Relaxed crystal structures

MgTa3O8 (Immm), relaxed in r2SCAN:
{"group": "Immm", "cell": {"a": 6.141, "b": 6.655, "c": 6.752}, "sites": [["Mg", "2a", 0, 0, 0], ["Ta", "2b", 0, 0.5, 0.5], ["Ta", "4f", 0.2588, 0.5, 0], ["O", "4i", 0, 0, 0.304], ["O", "4j", 0.5, 0, 0.3029], ["O", "8n", 0.2633, 0.2009, 0]]}

TiNb3O8 (P-4m2), relaxed in r2SCAN:
{"group": "P-4m2", "cell": {"a": 3.935, "c": 10.009}, "sites": [["Ti", "1a", 0, 0, 0], ["Nb", "1c", 0.5, 0.5, 0.5], ["Nb", "2g", 0, 0.5, 0.2399], ["O", "2e", 0, 0, 0.2041], ["O", "2f", 0.5, 0.5, 0.291], ["O", "2g", 0, 0.5, 0.0444], ["O", "2g", 0, 0.5, 0.4497]]}

NaW3O8 (Amm2), relaxed in r2SCAN:
{"group": "Amm2", "cell": {"a": 3.811, "b": 3.922, "c": 19.642}, "sites": [["Na", "2b", 0.5, 0, 0.595], ["W", "2a", 0, 0, 0.0032], ["W", "2a", 0, 0, 0.2006], ["W", "2a", 0, 0, 0.813], ["O", "2a", 0, 0, 0.5079], ["O", "2b", 0.5, 0, 0.0068], ["O", "2a", 0, 0, 0.1038], ["O", "2a", 0, 0, 0.9077], ["O", "2b", 0.5, 0, 0.201], ["O", "2b", 0.5, 0, 0.8087], ["O", "2a", 0, 0, 0.309], ["O", "2a", 0, 0, 0.701]]}

BaNb3O8 (Amm2), relaxed in r2SCAN:
{"group": "Amm2", "cell": {"a": 3.931, "b": 4.01, "c": 21.071}, "sites": [["Ba", "2b", 0.5, 0, 0.597], ["Nb", "2a", 0, 0, 0.997], ["Nb", "2a", 0, 0, 0.1966], ["Nb", "2a", 0, 0, 0.8173], ["O", "2a", 0, 0, 0.5043], ["O", "2b", 0.5, 0, 0.0065], ["O", "2a", 0, 0, 0.1007], ["O", "2a", 0, 0, 0.9048], ["O", "2b", 0.5, 0, 0.1901], ["O", "2b", 0.5, 0, 0.8106], ["O", "2a", 0, 0, 0.2943], ["O", "2a", 0, 0, 0.7047]]}

LaNb3O8 (Amm2), relaxed in r2SCAN:
{"group": "Amm2", "cell": {"a": 3.888, "b": 4.05, "c": 20.291}, "sites": [["La", "2b", 0.5, 0, 0.597], ["Nb", "2a", 0, 0, 0.993], ["Nb", "2a", 0, 0, 0.2025], ["Nb", "2a", 0, 0, 0.8045], ["O", "2a", 0, 0, 0.5121], ["O", "2b", 0.5, 0, 0.0126], ["O", "2a", 0, 0, 0.0992], ["O", "2a", 0, 0, 0.9032], ["O", "2b", 0.5, 0, 0.1839], ["O", "2b", 0.5, 0, 0.7944], ["O", "2a", 0, 0, 0.3037], ["O", "2a", 0, 0, 0.6932]]}

NaMo3O8 (Amm2), relaxed in r2SCAN:
{"group": "Amm2", "cell": {"a": 3.809, "b": 3.856, "c": 20.298}, "sites": [["Na", "2b", 0.5, 0, 0.595], ["Mo", "2a", 0, 0, 0.0087], ["Mo", "2a", 0, 0, 0.1969], ["Mo", "2a", 0, 0, 0.8239], ["O", "2a", 0, 0, 0.5098], ["O", "2b", 0.5, 0, 0.0103], ["O", "2a", 0, 0, 0.1053], ["O", "2a", 0, 0, 0.9102], ["O", "2b", 0.5, 0, 0.1965], ["O", "2b", 0.5, 0, 0.8179], ["O", "2a", 0, 0, 0.3007], ["O", "2a", 0, 0, 0.7087]]}

NaW3O8 (Pmma), relaxed in r2SCAN:
{"group": "Pmma", "cell": {"a": 16.794, "b": 3.819, "c": 8.931}, "sites": [["Na", "4j", 0.091, 0.5, 0.1155], ["W", "2e", 0.25, 0, 0.7009], ["W", "2e", 0.25, 0, 0.0585], ["W", "4i", 0.0592, 0, 0.807], ["W", "4i", 0.1325, 0, 0.4071], ["O", "2f", 0.25, 0.5, 0.7051], ["O", "2f", 0.25, 0.5, 0.0558], ["O", "4j", 0.0591, 0.5, 0.8164], ["O", "4j", 0.1318, 0.5, 0.4092], ["O", "4i", 0.1728, 0, 0.8902], ["O", "4i", 0.1334, 0, 0.6313], ["O", "2e", 0.25, 0, 0.4775], ["O", "4i", 0.1696, 0, 0.2044], ["O", "2a", 0, 0, 0], ["O", "4i", 0.03, 0, 0.3212]]}

SrTa3O8 (Amm2), relaxed in r2SCAN:
{"group": "Amm2", "cell": {"a": 3.89, "b": 4.016, "c": 20.376}, "sites": [["Sr", "2b", 0.5, 0, 0.597], ["Ta", "2a", 0, 0, 0.9962], ["Ta", "2a", 0, 0, 0.1995], ["Ta", "2a", 0, 0, 0.8099], ["O", "2a", 0, 0, 0.5082], ["O", "2b", 0.5, 0, 0.011], ["O", "2a", 0, 0, 0.1011], ["O", "2a", 0, 0, 0.9048], ["O", "2b", 0.5, 0, 0.1906], ["O", "2b", 0.5, 0, 0.8008], ["O", "2a", 0, 0, 0.3037], ["O", "2a", 0, 0, 0.6991]]}

LaNb3O8 (Pmma), relaxed in r2SCAN:
{"group": "Pmma", "cell": {"a": 17.528, "b": 3.935, "c": 9.196}, "sites": [["La", "4j", 0.0862, 0.5, 0.1213], ["Nb", "2e", 0.25, 0, 0.6846], ["Nb", "2e", 0.25, 0, 0.0354], ["Nb", "4i", 0.0652, 0, 0.7943], ["Nb", "4i", 0.1371, 0, 0.4003], ["O", "2f", 0.25, 0.5, 0.686], ["O", "2f", 0.25, 0.5, 0.049], ["O", "4j", 0.0576, 0.5, 0.8368], ["O", "4j", 0.1361, 0.5, 0.3792], ["O", "4i", 0.1767, 0, 0.8707], ["O", "4i", 0.1286, 0, 0.6138], ["O", "2e", 0.25, 0, 0.4587], ["O", "4i", 0.1637, 0, 0.1759], ["O", "2a", 0, 0, 0], ["O", "4i", 0.0348, 0, 0.3105]]}
